Relaxed structures from a DFT study of one He atom in amorphous Zr2Al2O7

They can include metastable forms, forms that only their symmetry keeps from distorting, and reference structures, such as a clean host or a free molecule. Many lattices were held, and may come from another functional. Learned potentials proposed many of the starting structures, and made any amorphous part.

A cell of the film with one added He (20 Al, 1 He, 70 O and 20 Zr atoms), relaxed in r2SCAN+rVV10:
111
Lattice="10.6867 0.0143 -0.0203 0.0135 10.9245 -0.0034 -0.0197 -0.003 10.4677" pbc="T T T"
O 8.646 0.426 0.116
Al 3.913 2.64 0.069
O 5.682 2.572 0.156
O 5.901 10.422 0.261
O 7.836 4.097 0.353
Zr 2.797 7.748 0.375
O 0.452 0.946 0.643
O 1.823 5.694 0.849
O 9.522 6.133 0.75
Al 9.539 4.292 1.091
O 2.85 2.976 1.459
O 5.024 4.555 1.544
O 1.988 10.02 1.572
Zr 5.4 6.505 1.702
O 7.682 9.634 1.738
O 4.434 8.336 1.829
Zr 6.81 3.078 1.907
Zr 8.81 7.855 1.878
O 10.109 9.513 1.961
Zr 9.143 0.486 2.092
O 8.983 2.782 2.126
Al 6.182 10.538 2.051
Zr 2.012 1.22 2.177
O 7.079 1.111 2.26
O 7.263 6.446 2.321
O 2.055 7.585 2.334
O 10.598 4.567 2.564
Al 1.077 5.976 2.57
Al 0.919 8.919 2.608
O 3.822 0.348 2.891
Zr 3.714 4.075 3.114
O 0.174 1.429 3.189
O 10.506 7.299 3.228
O 5.275 2.623 3.272
O 4.548 6.06 3.491
Zr 3.669 9.281 3.459
Al 10.234 3.117 3.585
O 5.824 9.813 3.616
O 7.166 4.323 3.698
O 2.596 2.402 3.886
O 2.107 5.247 3.873
O 8.048 7.952 3.951
O 1.587 9.48 4.113
O 8.66 10.655 4.111
Al 7.412 6.089 4.15
Zr 4.162 1.428 4.74
Al 7.286 9.529 4.702
O 9.031 2.488 4.884
Al 6.315 3.267 4.872
O 4.599 3.744 5.215
Al 4.49 6.579 5.171
Zr 9.794 7.689 5.218
O 4.051 8.253 5.159
Al 9.477 0.791 5.255
O 0.346 3.847 5.251
O 8.772 5.883 5.429
O 3.403 10.606 5.438
O 6.155 1.553 5.474
O 6.225 6.383 5.513
Al 1.666 5.19 5.643
O 0.558 0.673 5.739
Al 1.57 10.062 5.779
O 0.719 6.633 6.06
O 3.394 5.734 6.236
O 8.244 8.763 6.199
O 6.106 9.832 6.15
O 7.125 3.951 6.311
Zr 9.201 3.99 6.343
O 0.037 9.198 6.297
O 3.226 2.038 6.56
O 8.635 0.37 6.719
Al 4.221 9.472 6.697
Zr 1.256 2.208 6.869
Al 6.918 5.652 7.03
Zr 3.95 3.848 7.231
O 2.392 9.248 7.212
Zr 6.587 0.79 7.336
O 1.841 4.191 7.269
Al 6.762 8.611 7.371
Al 9.279 9.759 7.511
O 10.092 2.792 7.631
O 5.002 8.094 7.649
O 5.447 2.517 7.934
Zr 1.074 7.739 7.878
O 7.318 7.076 8
O 4.841 10.789 8.011
O 5.438 5.231 8.074
O 9.754 8.075 8.122
O 8.266 4.864 8.178
O 7.502 9.877 8.474
Al 4.458 6.703 8.561
O 1.32 1.433 8.681
O 7.857 1.941 8.666
O 0.168 5.905 8.678
O 10.362 10.582 8.744
O 2.674 6.626 8.809
Zr 6.787 3.505 9.097
Zr 8.983 6.606 9.228
O 3.331 3.764 9.315
Zr 9.919 1.615 9.388
Zr 1.478 4.701 9.6
Al 4.486 10.671 9.721
O 3.338 9.388 9.798
O 1.052 8.457 9.904
Zr 1.496 10.517 9.899
He 6.839 6.143 10.238
O 10.583 3.575 10.269
O 4.644 6.821 10.3
Al 7.603 9.884 10.3
O 3.341 0.946 10.396
O 8.211 8.178 10.374

A cell of the film with one added He (20 Al, 1 He, 70 O and 20 Zr atoms), relaxed in r2SCAN+rVV10:
111
Lattice="10.6867 0.0143 -0.0203 0.0135 10.9245 -0.0034 -0.0197 -0.003 10.4677" pbc="T T T"
O 8.662 0.44 0.122
Al 3.917 2.654 0.079
O 5.689 2.583 0.156
O 5.917 10.523 0.28
O 7.778 4.239 0.359
Zr 2.81 7.715 0.358
O 0.471 0.954 0.633
O 1.815 5.681 0.842
O 9.558 6.164 0.765
Al 9.522 4.327 1.089
O 2.849 2.975 1.47
O 5.013 4.52 1.57
O 1.992 10.031 1.579
Zr 5.413 6.466 1.686
O 7.676 9.648 1.737
O 4.447 8.296 1.8
Zr 6.801 3.097 1.906
Zr 8.813 7.866 1.883
O 10.11 9.526 1.967
Zr 9.148 0.498 2.098
O 8.968 2.814 2.086
Al 6.19 10.578 2.066
Zr 2.015 1.219 2.177
O 7.105 1.133 2.292
O 7.272 6.452 2.318
O 2.053 7.585 2.313
O 10.588 4.58 2.565
Al 1.073 5.98 2.562
Al 0.921 8.92 2.603
O 3.838 0.343 2.882
Zr 3.712 4.066 3.136
O 0.165 1.449 3.173
O 10.511 7.311 3.233
O 5.288 2.61 3.281
Zr 3.678 9.269 3.433
O 4.561 6.048 3.492
Al 10.224 3.129 3.575
O 5.823 9.814 3.613
O 7.16 4.33 3.699
O 2.599 2.386 3.898
O 2.105 5.251 3.87
O 8.045 7.955 3.957
Al 7.409 6.096 4.149
O 1.596 9.47 4.11
O 8.66 10.649 4.122
Zr 4.173 1.41 4.742
Al 7.282 9.525 4.708
O 9.024 2.487 4.87
Al 6.322 3.257 4.871
O 4.046 8.249 5.139
O 4.602 3.731 5.217
O 0.343 3.847 5.242
Al 4.494 6.579 5.171
Zr 9.794 7.689 5.22
Al 9.467 0.792 5.263
O 8.767 5.887 5.432
O 3.403 10.596 5.435
O 6.161 1.545 5.487
O 6.229 6.391 5.517
Al 1.666 5.19 5.642
O 0.553 0.665 5.727
Al 1.571 10.054 5.775
O 0.717 6.631 6.061
O 3.399 5.727 6.235
O 8.238 8.755 6.212
O 6.101 9.825 6.155
O 7.13 3.947 6.306
Zr 9.202 3.991 6.339
O 0.036 9.192 6.306
O 3.231 2.021 6.563
O 8.636 0.372 6.735
Al 4.217 9.461 6.694
Zr 1.257 2.2 6.852
Al 6.928 5.654 7.026
Zr 3.949 3.83 7.229
O 2.389 9.249 7.218
O 1.84 4.182 7.259
Zr 6.589 0.792 7.354
Al 6.755 8.603 7.373
Al 9.275 9.754 7.524
O 10.096 2.783 7.617
O 4.986 8.063 7.625
O 5.449 2.512 7.946
Zr 1.06 7.74 7.882
O 5.443 5.208 8.048
O 7.291 7.069 8.04
O 4.848 10.775 8.022
O 9.741 8.066 8.132
O 8.277 4.867 8.161
Al 4.446 6.662 8.537
O 7.5 9.877 8.484
O 1.321 1.431 8.667
O 7.862 1.967 8.688
O 0.16 5.905 8.682
O 2.662 6.622 8.794
O 10.37 10.571 8.751
Zr 6.781 3.534 9.097
O 3.328 3.765 9.315
Zr 8.968 6.599 9.25
Zr 9.931 1.616 9.381
Zr 1.466 4.695 9.593
Al 4.494 10.693 9.736
He 5.943 8.394 9.838
O 3.374 9.379 9.824
O 1.071 8.458 9.904
Zr 1.511 10.515 9.9
O 10.548 3.588 10.26
O 4.622 6.68 10.29
Al 7.613 9.91 10.314
O 3.335 0.959 10.394
O 8.232 8.189 10.384

A cell of the film with one added He (20 Al, 1 He, 70 O and 20 Zr atoms), relaxed in r2SCAN+rVV10:
111
Lattice="10.6867 0.0143 -0.0203 0.0135 10.9245 -0.0034 -0.0197 -0.003 10.4677" pbc="T T T"
O 8.652 0.402 0.108
Al 3.922 2.633 0.064
O 5.694 2.579 0.153
Zr 2.814 7.717 0.348
O 5.901 10.422 0.273
O 7.773 4.259 0.359
O 0.455 0.954 0.64
O 9.578 6.177 0.786
O 1.865 5.636 0.853
Al 9.508 4.327 1.087
O 2.851 2.957 1.453
O 5.007 4.549 1.543
O 2.001 10.051 1.55
Zr 5.426 6.487 1.682
O 4.401 8.29 1.837
O 7.688 9.65 1.751
Zr 6.791 3.104 1.901
Zr 8.807 7.864 1.907
O 10.11 9.516 1.948
Zr 9.137 0.492 2.084
O 8.955 2.801 2.074
Al 6.191 10.572 2.055
Zr 2.009 1.218 2.185
O 7.087 1.134 2.261
O 7.274 6.442 2.333
O 1.967 7.579 2.253
Al 1.043 5.97 2.54
O 10.559 4.573 2.566
Al 0.934 8.962 2.582
O 3.862 0.367 2.873
Zr 3.695 4.083 3.11
O 0.154 1.441 3.179
O 5.279 2.635 3.273
O 10.49 7.301 3.286
O 4.537 6.053 3.483
Zr 3.719 9.314 3.453
Al 10.211 3.118 3.572
O 5.839 9.828 3.612
O 7.162 4.325 3.7
O 2.067 5.216 3.85
O 2.593 2.393 3.89
O 8.027 7.951 3.971
O 1.626 9.572 4.062
O 8.662 10.654 4.115
Al 7.393 6.087 4.153
He 2.069 7.406 4.646
Zr 4.171 1.441 4.744
Al 7.293 9.534 4.712
O 9.012 2.484 4.868
Al 6.32 3.267 4.875
O 4.133 8.279 5.143
O 4.601 3.743 5.218
O 0.34 3.814 5.24
Al 4.49 6.581 5.162
Zr 9.772 7.651 5.245
Al 9.473 0.793 5.257
O 3.422 10.617 5.443
O 6.16 1.553 5.479
O 8.717 5.871 5.456
O 6.212 6.37 5.513
Al 1.636 5.155 5.638
O 0.553 0.655 5.745
Al 1.582 10.055 5.766
O 0.617 6.526 6.141
O 3.357 5.741 6.198
O 8.252 8.761 6.219
O 6.129 9.847 6.158
O 7.132 3.932 6.32
Zr 9.206 3.981 6.343
O 0.065 9.151 6.29
O 3.231 2.04 6.565
O 8.644 0.371 6.733
Al 4.242 9.474 6.687
Zr 1.261 2.191 6.87
Al 6.948 5.654 7.01
Zr 3.944 3.856 7.229
O 2.411 9.209 7.179
Zr 6.595 0.802 7.346
O 1.833 4.177 7.271
Al 6.772 8.613 7.384
Al 9.288 9.752 7.523
O 10.093 2.773 7.622
O 5.016 8.103 7.643
O 5.449 2.527 7.938
Zr 1.072 7.715 7.891
O 5.447 5.228 8.04
O 7.309 7.067 8.018
O 4.855 10.791 8.012
O 8.291 4.867 8.166
O 9.748 8.073 8.161
O 7.512 9.873 8.489
Al 4.504 6.706 8.557
O 1.33 1.45 8.693
O 7.858 1.971 8.694
O 10.387 10.58 8.734
O 0.183 5.921 8.753
O 2.713 6.619 8.815
Zr 6.778 3.542 9.09
O 3.345 3.761 9.313
Zr 8.963 6.596 9.262
Zr 9.919 1.607 9.388
Zr 1.474 4.668 9.61
Al 4.498 10.662 9.718
O 3.357 9.375 9.797
O 1.078 8.459 9.893
Zr 1.518 10.522 9.899
O 10.537 3.582 10.265
O 4.735 6.818 10.281
Al 7.593 9.865 10.313
O 3.355 0.942 10.376
O 8.124 8.128 10.408

A cell of the film with one added He (20 Al, 1 He, 70 O and 20 Zr atoms), relaxed in r2SCAN+rVV10:
111
Lattice="10.6867 0.0143 -0.0203 0.0135 10.9245 -0.0034 -0.0197 -0.003 10.4677" pbc="T T T"
O 8.671 0.385 0.101
Al 3.911 2.626 0.058
O 5.682 2.555 0.155
Zr 2.821 7.701 0.341
O 5.911 10.408 0.279
O 7.745 4.259 0.37
O 0.436 0.959 0.694
O 1.834 5.638 0.834
O 9.562 6.177 0.775
Al 9.483 4.347 1.108
O 2.838 2.952 1.447
O 5.004 4.538 1.526
O 1.992 10.052 1.6
Zr 5.443 6.476 1.664
O 7.71 9.65 1.748
O 4.424 8.284 1.819
Zr 6.785 3.09 1.901
Zr 8.807 7.86 1.893
O 10.122 9.51 1.942
Zr 9.152 0.481 2.083
O 8.956 2.806 2.079
Al 6.216 10.553 2.054
Zr 1.99 1.237 2.223
O 7.096 1.124 2.259
O 7.286 6.434 2.335
O 2.025 7.572 2.271
Al 1.061 5.973 2.54
O 10.563 4.581 2.576
Al 0.922 8.909 2.603
O 3.803 0.364 2.918
Zr 3.702 4.081 3.102
O 0.141 1.434 3.228
O 10.509 7.312 3.239
O 5.266 2.622 3.269
Zr 3.69 9.286 3.426
O 4.566 6.032 3.467
Al 10.202 3.126 3.579
O 5.83 9.819 3.599
O 7.159 4.316 3.695
O 2.582 2.421 3.893
O 2.091 5.258 3.856
O 8.042 7.961 3.955
O 1.605 9.453 4.111
O 8.68 10.649 4.116
Al 7.407 6.085 4.15
Al 7.299 9.53 4.7
Zr 4.146 1.439 4.761
O 9.015 2.487 4.87
Al 6.307 3.26 4.867
Al 4.492 6.56 5.142
O 4.098 8.244 5.103
O 4.592 3.738 5.213
Zr 9.799 7.691 5.216
Al 9.503 0.794 5.253
O 0.345 3.836 5.253
O 8.762 5.892 5.418
O 6.143 1.547 5.476
O 6.221 6.374 5.505
O 3.415 10.604 5.467
Al 1.654 5.192 5.629
O 0.588 0.655 5.78
Al 1.591 10.02 5.78
O 0.684 6.609 6.077
O 6.132 9.82 6.136
O 3.38 5.734 6.209
O 8.271 8.758 6.212
O 7.117 3.948 6.3
Zr 9.183 4 6.321
O 0.051 9.181 6.326
O 3.185 2.06 6.562
Al 4.258 9.414 6.644
O 8.652 0.374 6.724
Zr 1.209 2.244 6.903
Al 6.922 5.653 7.018
O 2.438 9.087 7.123
Zr 3.934 3.855 7.229
Zr 6.607 0.796 7.342
O 1.82 4.215 7.28
Al 6.794 8.613 7.372
Al 9.317 9.771 7.529
O 10.013 2.769 7.597
O 5.034 8.075 7.62
O 5.438 2.523 7.925
Zr 1.076 7.711 7.897
He 2.702 0.245 7.967
O 5.442 5.223 8.043
O 7.324 7.067 8.004
O 4.918 10.748 8.023
O 8.268 4.861 8.163
O 9.758 8.099 8.204
Al 4.489 6.697 8.544
O 7.542 9.873 8.48
O 7.833 1.965 8.71
O 0.176 5.9 8.718
O 10.466 10.647 8.707
O 1.263 1.72 8.817
O 2.704 6.618 8.822
Zr 6.752 3.538 9.096
O 3.36 3.779 9.316
Zr 8.961 6.592 9.25
Zr 9.9 1.667 9.416
Zr 1.454 4.626 9.596
Al 4.513 10.643 9.722
O 3.345 9.379 9.803
O 1.081 8.477 9.923
Zr 1.503 10.537 9.967
O 10.48 3.607 10.279
O 4.738 6.812 10.267
Al 7.601 9.859 10.304
O 3.354 0.93 10.353
O 8.095 8.113 10.405

A cell of the film with one added He (20 Al, 1 He, 70 O and 20 Zr atoms), relaxed in r2SCAN+rVV10:
111
Lattice="10.6867 0.0143 -0.0203 0.0135 10.9245 -0.0034 -0.0197 -0.003 10.4677" pbc="T T T"
O 3.372 0.919 0.003
Al 3.905 2.622 0.011
O 8.623 0.395 0.125
O 5.678 2.593 0.116
O 7.775 4.256 0.326
O 5.881 10.409 0.292
Zr 2.84 7.677 0.358
O 0.378 0.923 0.716
O 9.569 6.18 0.738
O 1.858 5.67 0.822
Al 9.51 4.334 1.033
O 2.85 3.018 1.392
O 5.072 4.555 1.531
O 1.98 10.039 1.638
Zr 5.468 6.499 1.664
O 4.431 8.287 1.812
O 7.68 9.643 1.77
Zr 6.812 3.091 1.867
Zr 8.8 7.858 1.895
O 10.115 9.496 1.944
Zr 9.164 0.482 2.106
O 8.954 2.817 2.058
Al 6.162 10.567 2.083
Zr 2.048 1.25 2.157
O 7.105 1.119 2.258
O 7.3 6.432 2.35
O 2.038 7.561 2.297
O 10.612 4.564 2.448
Al 1.074 5.954 2.543
Al 0.904 8.879 2.625
O 3.925 0.308 2.826
Zr 3.766 4.073 3.077
O 0.207 1.525 3.2
O 5.351 2.633 3.256
O 10.502 7.278 3.255
O 4.56 6.057 3.449
Zr 3.668 9.262 3.438
Al 10.139 3.201 3.538
O 5.84 9.802 3.643
O 7.242 4.327 3.715
O 2.758 2.356 3.777
O 2.12 5.197 3.829
O 8.055 7.949 3.975
O 1.583 9.421 4.127
O 8.707 10.643 4.136
Al 7.398 6.101 4.177
Zr 4.255 1.368 4.701
Al 7.303 9.531 4.726
O 9.069 2.457 4.889
Al 6.373 3.259 4.865
He 1.285 2.553 5.087
O 0.042 4.259 5.066
Al 4.457 6.559 5.136
O 4.044 8.239 5.141
O 4.647 3.743 5.179
Al 9.51 0.783 5.301
Zr 9.777 7.659 5.261
O 3.407 10.581 5.399
O 6.204 1.541 5.467
O 6.176 6.379 5.494
Al 1.597 5.199 5.583
O 8.628 5.959 5.632
O 0.583 0.606 5.838
Al 1.571 9.998 5.779
O 0.752 6.681 6.08
O 3.353 5.713 6.194
O 8.231 8.758 6.233
O 6.104 9.844 6.171
O 7.152 3.924 6.324
O 0.022 9.164 6.332
Zr 9.235 3.96 6.368
O 3.293 1.975 6.513
O 8.629 0.358 6.747
Al 4.222 9.463 6.685
Al 7.005 5.675 6.954
Zr 1.375 1.998 7.096
Zr 3.946 3.847 7.136
O 1.792 4.055 7.075
O 2.401 9.232 7.211
Zr 6.586 0.795 7.36
Al 6.749 8.61 7.397
Al 9.269 9.747 7.54
O 10.165 2.668 7.579
O 4.991 8.099 7.645
O 5.447 2.518 7.908
Zr 1.069 7.726 7.899
O 5.449 5.206 8
O 7.278 7.062 8.036
O 4.831 10.786 8.037
O 8.302 4.861 8.179
O 9.742 8.072 8.182
Al 4.506 6.673 8.529
O 7.493 9.87 8.504
O 7.861 1.982 8.687
O 0.179 5.885 8.665
O 2.708 6.596 8.801
O 10.376 10.579 8.756
O 1.379 1.39 8.909
Zr 6.763 3.566 9.046
O 3.274 3.7 9.218
Zr 8.945 6.589 9.248
Zr 9.877 1.586 9.429
Zr 1.466 4.688 9.604
Al 4.471 10.646 9.745
O 3.317 9.366 9.829
O 1.059 8.406 9.95
Zr 1.461 10.452 10.015
O 10.533 3.571 10.217
O 4.731 6.78 10.262
Al 7.562 9.856 10.333
O 8.075 8.111 10.414

A cell of the film with one added He (20 Al, 1 He, 70 O and 20 Zr atoms), relaxed in r2SCAN+rVV10:
111
Lattice="10.6867 0.0143 -0.0203 0.0135 10.9245 -0.0034 -0.0197 -0.003 10.4677" pbc="T T T"
Al 3.934 2.669 0.048
O 8.65 0.418 0.128
O 5.699 2.599 0.149
O 7.778 4.289 0.338
O 5.879 10.462 0.3
Zr 2.822 7.7 0.358
O 0.487 0.957 0.612
O 1.846 5.655 0.832
O 9.575 6.191 0.775
Al 9.516 4.344 1.078
O 2.881 3.037 1.428
O 5.051 4.584 1.544
Zr 5.46 6.524 1.678
O 2.001 10.085 1.745
O 4.407 8.3 1.841
O 7.662 9.683 1.773
Zr 6.804 3.131 1.9
Zr 8.793 7.892 1.905
O 10.109 9.537 1.993
Zr 9.117 0.51 2.106
Zr 2.047 1.281 2.115
O 8.936 2.837 2.067
Al 6.126 10.607 2.103
O 7.077 1.153 2.291
O 1.998 7.576 2.257
O 7.299 6.453 2.352
O 10.586 4.578 2.545
Al 1.055 5.98 2.538
Al 0.904 8.902 2.654
O 3.968 0.366 2.84
O 0.16 1.513 3.099
Zr 3.731 4.121 3.108
O 10.477 7.28 3.228
O 5.304 2.671 3.275
O 4.578 6.077 3.483
Zr 3.665 9.293 3.451
Al 10.214 3.145 3.563
O 5.827 9.779 3.64
O 7.195 4.344 3.712
O 2.648 2.436 3.847
He 1.778 0.384 3.95
O 2.1 5.278 3.855
O 8.057 7.975 3.976
O 8.656 10.663 4.146
Al 7.428 6.109 4.167
O 1.538 9.207 4.253
Zr 4.196 1.441 4.723
Al 7.284 9.526 4.729
O 9.032 2.491 4.872
Al 6.336 3.282 4.871
O 4.62 3.757 5.218
O 0.344 3.859 5.226
Al 4.497 6.595 5.163
Zr 9.825 7.711 5.213
O 4.069 8.27 5.159
Al 9.445 0.801 5.298
O 8.779 5.915 5.448
O 3.37 10.61 5.412
O 6.166 1.563 5.481
O 6.231 6.4 5.518
Al 1.662 5.206 5.629
O 0.535 0.633 5.736
Al 1.549 9.997 5.833
O 0.698 6.626 6.097
O 3.389 5.739 6.214
O 8.243 8.754 6.238
O 6.109 9.857 6.178
O 7.144 3.957 6.312
Zr 9.217 4.011 6.335
O 0.02 9.174 6.411
O 3.229 2.042 6.531
Al 4.212 9.479 6.693
O 8.628 0.377 6.773
Zr 1.258 2.194 6.843
Al 6.936 5.667 7.019
Zr 3.943 3.856 7.211
O 1.831 4.186 7.251
O 2.397 9.242 7.256
Zr 6.576 0.804 7.363
Al 6.752 8.618 7.399
O 10.094 2.779 7.607
O 4.993 8.111 7.649
Al 9.258 9.747 7.563
O 5.447 2.531 7.936
Zr 1.031 7.729 7.931
O 5.441 5.225 8.041
O 7.278 7.072 8.043
O 4.823 10.804 8.033
O 8.288 4.879 8.156
O 9.716 8.087 8.247
O 7.485 9.882 8.513
O 1.329 1.423 8.65
Al 4.488 6.702 8.55
O 7.856 1.98 8.702
O 0.159 5.915 8.715
O 2.696 6.629 8.82
O 10.368 10.578 8.773
Zr 6.78 3.556 9.085
O 3.337 3.773 9.29
Zr 8.928 6.591 9.284
Zr 9.913 1.615 9.377
Zr 1.469 4.684 9.591
Al 4.476 10.69 9.747
O 1.072 8.467 9.945
O 3.334 9.408 9.874
Zr 1.494 10.52 9.902
O 10.542 3.583 10.255
O 4.729 6.818 10.277
Al 7.559 9.887 10.345
O 3.328 0.975 10.42
O 8.057 8.129 10.433

A cell of the film with one added He (20 Al, 1 He, 70 O and 20 Zr atoms), relaxed in r2SCAN+rVV10:
111
Lattice="10.9056 -0.0565 -0.1702 -0.058 10.5838 0.0321 -0.1712 0.032 10.5591" pbc="T T T"
O 9.139 2.954 -0.091
O 3.356 5.019 0.103
Zr 4.068 6.982 0.192
Al 2.324 9.449 0.182
O 6.005 6.246 0.286
Zr 9.941 5.357 0.373
O 6.131 3.677 0.492
O 0.629 4.023 0.688
O 4.091 9.042 0.723
O 9.2 0.011 1.037
O 8.785 7.022 1.044
Zr 6.95 10.13 1.216
O 2.341 6.921 1.359
Zr 4.921 2.11 1.467
Zr 10.478 2.47 1.454
O 7.411 1.79 1.678
Al 6.084 5.046 1.685
O 3.251 0.955 1.828
Zr 2.122 4.918 1.818
O 6.518 8.278 1.973
O 2.062 9.414 2.026
O 5.477 0.218 2.313
O 3.394 3.375 2.349
O 9.221 3.917 2.275
O 4.652 5.894 2.344
O 0.407 0.819 2.438
O 0.183 5.958 2.446
Al 3.846 9.823 2.463
Zr 1.184 7.849 2.792
O 10.304 8.756 2.843
Al 9.744 10.475 2.819
Zr 8.411 7.762 2.867
O 5.826 3.513 2.983
O 7.106 5.937 2.96
O 0.836 3.342 3.15
O 8.042 9.879 3.167
Al 5.543 7.19 3.331
Zr 2.112 1.526 3.411
Zr 7.633 2.588 3.547
O 4.19 8.365 3.588
O 9.463 1.493 3.787
O 2.606 5.571 3.823
Zr 10.349 4.627 3.93
O 3.333 0.021 4.242
Zr 4.218 4.274 4.196
O 9.323 6.59 4.288
O 6.926 7.877 4.503
O 6.712 1.212 4.705
O 3.272 2.557 4.75
O 8.419 4.109 4.721
O 1.592 8.012 4.771
O 5.389 5.888 4.956
O 0.97 0.856 5.247
Zr 7.513 5.912 5.247
Al 3.526 9.03 5.213
Zr 7.142 9.826 5.178
Al 10.389 1.702 5.335
O 0.583 5.826 5.436
Al 2.329 6.419 5.37
O 9.281 9.272 5.537
Zr 4.694 1.328 5.645
O 5.164 9.822 5.702
O 5.427 3.323 5.752
O 0.013 3.433 5.754
Zr 10.512 7.609 5.95
O 3.626 7.449 6.225
O 2.931 5.013 6.373
O 9.273 1.202 6.603
O 9.007 6.437 6.745
Al 1.759 0.497 6.808
O 2.422 9.469 6.788
O 7.067 4.762 7.012
Zr 4.923 5.815 7.106
O 3.288 1.309 7.209
Zr 0.955 4.644 7.218
O 7.464 9.694 7.219
O 6.349 7.208 7.322
Al 9.222 10.03 7.28
Al 6.219 3.176 7.43
O 5.712 1.443 7.476
O 0.931 6.733 7.615
O 10.54 8.817 7.66
O 0.684 1.426 7.901
Al 8.526 5.227 7.941
Al 3.266 8.261 7.883
O 9.983 4.177 8.036
Al 6.36 8.738 8.168
O 4.903 4.098 8.306
O 4.687 9.33 8.375
Zr 9.578 2.156 8.507
O 7.536 2.769 8.607
O 1.943 3.572 8.689
O 4.046 6.735 8.667
O 9.228 0.16 8.923
Zr 4.464 0.681 8.876
Al 0.549 7.882 9.091
He 9.096 8.12 9.335
Al 1.703 1.839 9.359
Al 3.554 3.942 9.394
O 2.3 8.2 9.415
O 8.162 5.763 9.542
O 2.492 0.241 9.561
O 6.913 8.709 9.869
O -0.055 6.537 10.043
O 3.629 2.332 10.114
O 5.984 1.053 10.309
O 0.171 1.578 10.36
Al 7.198 2.586 10.439
Al 7.295 7.076 10.412
Al 10.17 10.464 10.354
O 0.344 9.194 10.463

A cell of the film with one added He (20 Al, 1 He, 70 O and 20 Zr atoms), relaxed in r2SCAN+rVV10:
111
Lattice="10.9056 -0.0565 -0.1702 -0.058 10.5838 0.0321 -0.1712 0.032 10.5591" pbc="T T T"
Al 7.33 2.446 -0.06
O 9.073 2.173 0.076
O 3.381 5.046 0.137
Zr 10.41 6.036 0.195
O 6.046 6.223 0.227
Zr 4.087 6.961 0.209
Al 2.567 9.556 0.173
He 0.44 10.382 0.246
O 6.162 3.664 0.575
O 0.596 4.43 0.684
O 4.204 9.121 0.772
O 8.752 7.029 1.056
O 8.835 9.963 1.097
Zr 10.618 2.655 1.257
O 2.222 6.957 1.251
Zr 6.73 10.193 1.42
Zr 4.867 2.208 1.567
O 7.242 1.728 1.797
Al 6.094 5.068 1.752
O 3.142 1.039 1.861
Zr 2.171 5.002 1.926
O 1.975 9.458 1.855
O 6.429 8.305 2.011
O 9.213 3.755 2.347
O 4.632 6.016 2.262
O 0.217 0.967 2.385
O 3.456 3.499 2.381
O 5.324 0.325 2.548
O 0.172 6.148 2.517
Al 3.736 9.912 2.558
Al 9.646 10.519 2.784
Zr 1.225 7.922 2.856
Zr 8.355 7.85 2.861
O 7.094 6.024 2.964
O 10.322 8.823 2.961
O 0.924 3.472 3.096
O 5.824 3.611 3.078
O 7.945 9.958 3.264
Al 5.511 7.236 3.367
Zr 1.98 1.55 3.461
Zr 7.69 2.658 3.567
O 4.096 8.398 3.583
O 2.606 5.767 3.85
O 9.361 1.408 3.957
Zr 10.322 4.638 3.95
Zr 4.151 4.352 4.312
O 9.285 6.662 4.294
O 3.112 10.573 4.253
O 6.879 7.956 4.52
O 3.268 2.548 4.713
O 8.397 4.205 4.745
O 6.688 1.35 4.815
O 1.533 8.088 4.831
O 5.423 5.91 4.938
Al 3.552 9.088 5.248
Zr 7.114 9.943 5.194
O 0.937 0.88 5.259
Zr 7.545 6.023 5.342
Al 10.346 1.722 5.426
O 0.565 5.82 5.48
Al 2.292 6.52 5.526
O 9.208 9.241 5.524
Zr 4.709 1.439 5.679
O -0.002 3.455 5.715
O 5.129 9.94 5.696
Zr 10.531 7.672 5.785
O 5.319 3.443 5.901
O 3.746 7.52 6.194
O 3.047 5.046 6.272
O 9.316 1.129 6.715
Al 1.798 0.529 6.786
O 9.205 6.291 6.793
O 2.514 9.542 6.806
O 7.129 4.758 7.037
Zr 4.91 5.783 7.068
O 3.307 1.376 7.245
O 6.421 7.155 7.218
O 7.441 9.733 7.218
Al 9.226 9.971 7.243
O 1.462 7.06 7.284
Zr 0.827 4.787 7.384
O 5.754 1.505 7.527
Al 6.273 3.229 7.541
O 10.549 8.749 7.553
Al 3.159 8.188 7.848
O 0.739 1.364 7.913
O 9.99 3.861 7.959
Al 8.641 5.009 7.951
Al 6.423 8.65 8.094
O 4.995 4.2 8.403
O 2.071 3.669 8.543
O 4.78 9.25 8.47
Zr 9.71 1.923 8.699
O 3.994 6.742 8.678
O 7.571 2.885 8.753
Al 0.596 7.753 8.821
Zr 4.523 0.647 8.861
O 9.257 10.483 8.989
O 0.261 6.019 9.108
Al 1.848 1.943 9.239
Al 3.604 4.005 9.404
O 2.182 8.328 9.47
O 2.546 0.297 9.558
O 8.49 5.65 9.582
O 7.433 8.454 9.621
O 3.676 2.381 10.087
O 10.458 8.093 10.141
Al 9.067 9.211 10.149
O 0.421 2.105 10.245
O 5.968 0.977 10.346
Al 7.407 6.821 10.326
